Relaxed structures: F-43m InP(110) on Cmcm SnSe(010)

3 cells of InP(110) on 4 of SnSe(010), with [001] along [101]; the film is strained by +1.9% and −3.9% in the plane and +0.2% along its normal. The learned potential PET-MAD placed the film on the substrate, for up to three pairs of terminations. DFT then relaxed up to 6 Å on each side of the interface, with the rest of the substrate held and the rest of the film rigid, and the same atoms of each slab alone.

The interface (33 In, 33 P, 32 Se and 32 Sn atoms), relaxed in r2SCAN+rVV10:
130
Lattice="4.2284 4.2553 0 -8.4568 8.5105 0 0 0 57.6" pbc="T T F"
Sn -3.308 4.089 6.505
Sn 0.921 4.089 6.505
Sn -7.536 8.344 6.505
Sn -3.308 8.344 6.505
Se -1.036 2.057 6.751
Se -5.265 6.312 6.751
Se -1.036 6.312 6.751
Se -5.265 10.567 6.751
Se -3.156 4.179 9.205
Se 1.073 4.179 9.205
Se -7.384 8.434 9.205
Se -3.156 8.434 9.205
Sn -1.209 1.94 9.453
Sn -5.438 6.195 9.453
Sn -1.209 6.195 9.453
Sn -5.438 10.45 9.453
Sn 1.057 2.128 12.442
Sn -3.171 6.383 12.442
Sn 1.057 6.383 12.442
Sn -3.171 10.638 12.442
Se -1.057 4.255 12.688
Se 3.171 4.255 12.688
Se -5.285 8.511 12.688
Se -1.057 8.511 12.688
Se 1.057 2.128 15.147
Se -3.171 6.383 15.147
Se 1.057 6.383 15.147
Se -3.171 10.638 15.147
Sn -1.057 4.255 15.394
Sn 3.171 4.255 15.394
Sn -5.285 8.511 15.394
Sn -1.057 8.511 15.394
Sn -3.171 4.255 18.31
Sn 1.057 4.255 18.31
Sn -7.4 8.511 18.31
Sn -3.171 8.511 18.31
Se -1.057 2.128 18.556
Se -5.285 6.383 18.556
Se -1.057 6.383 18.556
Se -5.285 10.638 18.556
Se -3.171 4.255 21.016
Se 1.057 4.255 21.016
Se -7.4 8.511 21.016
Se -3.171 8.511 21.016
Sn -1.057 2.128 21.262
Sn -5.285 6.383 21.262
Sn -1.057 6.383 21.262
Sn -5.285 10.638 21.262
Sn -3.491 6.599 24.146
Se -5.406 8.608 24.149
Sn 0.739 2.345 24.189
Sn -3.555 10.775 24.222
Sn 0.597 6.385 24.524
Se -1.212 4.315 24.566
Se 2.883 4.198 24.741
Se -1.355 8.391 24.736
Se 0.801 2.075 26.878
Se -3.506 6.359 26.859
Sn -5.531 8.66 27.029
Se -3.336 10.731 26.968
Sn -1.424 4.373 27.435
Sn 3.057 4.546 27.417
Sn -1.33 8.939 27.356
Se 0.889 6.358 27.465
P -5.076 8.987 29.84
P 0.382 3.231 29.909
P -2.307 5.962 29.92
In 2.847 2.919 30.187
In -2.639 8.425 30.184
In 0.144 5.685 30.344
In -6.057 7.982 31.983
In -0.402 2.319 32.117
In -3.232 5.138 32.113
P -1.51 9.717 32.06
P -4.338 12.569 32.068
P 1.327 6.896 32.18
P -5.067 8.986 34.142
P 0.617 3.332 34.21
In 0.258 5.828 34.221
P -2.234 6.192 34.2
In -2.554 8.705 34.174
In -5.336 11.506 34.176
In -0.426 2.299 36.271
In -3.245 5.136 36.271
P 1.301 6.885 36.271
In -6.064 7.973 36.271
P -1.518 9.722 36.271
P -4.337 12.558 36.271
P 0.596 3.339 38.357
In 0.279 5.845 38.357
P -2.223 6.176 38.357
In -2.54 8.682 38.357
P -5.042 9.012 38.357
In -5.359 11.519 38.357
In -0.426 2.299 40.443
In -3.245 5.136 40.443
P 1.301 6.885 40.443
In -6.064 7.973 40.443
P -1.518 9.722 40.443
P -4.337 12.558 40.443
P 0.596 3.339 42.529
In 0.279 5.845 42.529
P -2.223 6.176 42.529
In -2.54 8.682 42.529
P -5.042 9.012 42.529
In -5.359 11.519 42.529
In -0.426 2.299 44.615
In -3.245 5.136 44.615
P 1.301 6.885 44.615
In -6.064 7.973 44.615
P -1.518 9.722 44.615
P -4.337 12.558 44.615
P 0.576 3.313 46.725
In 0.265 5.827 46.662
P -2.243 6.15 46.725
In -2.554 8.664 46.662
P -5.062 8.986 46.725
In -5.373 11.501 46.662
P 1.302 6.873 48.755
P -1.517 9.709 48.755
P -4.336 12.546 48.755
In -0.427 2.287 48.87
In -3.246 5.123 48.87
In -6.065 7.96 48.87
In -0.014 5.539 50.407
In -2.833 8.375 50.407
In -5.652 11.212 50.407
P 0.478 3.207 51.096
P -2.341 6.043 51.096
P -5.16 8.88 51.096

The strained slab of F-43m InP(110) alone (33 In and 33 P atoms), relaxed in r2SCAN+rVV10:
66
Lattice="4.2284 4.2553 0 -8.4568 8.5105 0 0 0 34.56" pbc="T T F"
P 0.455 3.205 6.617
P -2.364 6.041 6.616
P -5.183 8.878 6.616
In -0.032 5.54 7.31
In -2.851 8.377 7.31
In -5.67 11.214 7.31
In -0.437 2.298 8.841
In -3.256 5.135 8.841
In -6.075 7.972 8.841
P 1.288 6.881 8.967
P -1.531 9.718 8.967
P -4.349 12.555 8.967
P 0.561 3.314 10.996
P -2.258 6.151 10.996
P -5.077 8.988 10.996
In 0.251 5.828 11.056
In -2.568 8.665 11.055
In -5.387 11.502 11.055
In -0.44 2.3 13.109
In -3.259 5.137 13.109
P 1.287 6.885 13.109
In -6.078 7.973 13.109
P -1.532 9.722 13.109
P -4.351 12.559 13.109
P 0.582 3.339 15.195
In 0.265 5.846 15.195
P -2.237 6.176 15.195
In -2.554 8.683 15.195
P -5.056 9.013 15.195
In -5.373 11.519 15.195
In -0.44 2.3 17.281
In -3.259 5.137 17.281
P 1.287 6.885 17.281
In -6.078 7.973 17.281
P -1.532 9.722 17.281
P -4.351 12.559 17.281
P 0.582 3.339 19.367
In 0.265 5.846 19.367
P -2.237 6.176 19.367
In -2.554 8.683 19.367
P -5.056 9.013 19.367
In -5.373 11.519 19.367
In -0.44 2.3 21.453
In -3.259 5.137 21.453
P 1.287 6.885 21.453
In -6.078 7.973 21.453
P -1.532 9.722 21.453
P -4.351 12.559 21.453
In 0.251 5.828 23.5
In -2.568 8.664 23.5
In -5.387 11.501 23.5
P 0.562 3.313 23.563
P -2.257 6.15 23.563
P -5.076 8.987 23.563
P 1.288 6.873 25.594
P -1.531 9.71 25.594
P -4.35 12.547 25.594
In -0.441 2.287 25.709
In -3.26 5.124 25.709
In -6.079 7.961 25.709
In -0.028 5.539 27.245
In -2.847 8.376 27.245
In -5.666 11.213 27.245
P 0.464 3.207 27.934
P -2.355 6.044 27.934
P -5.174 8.881 27.934
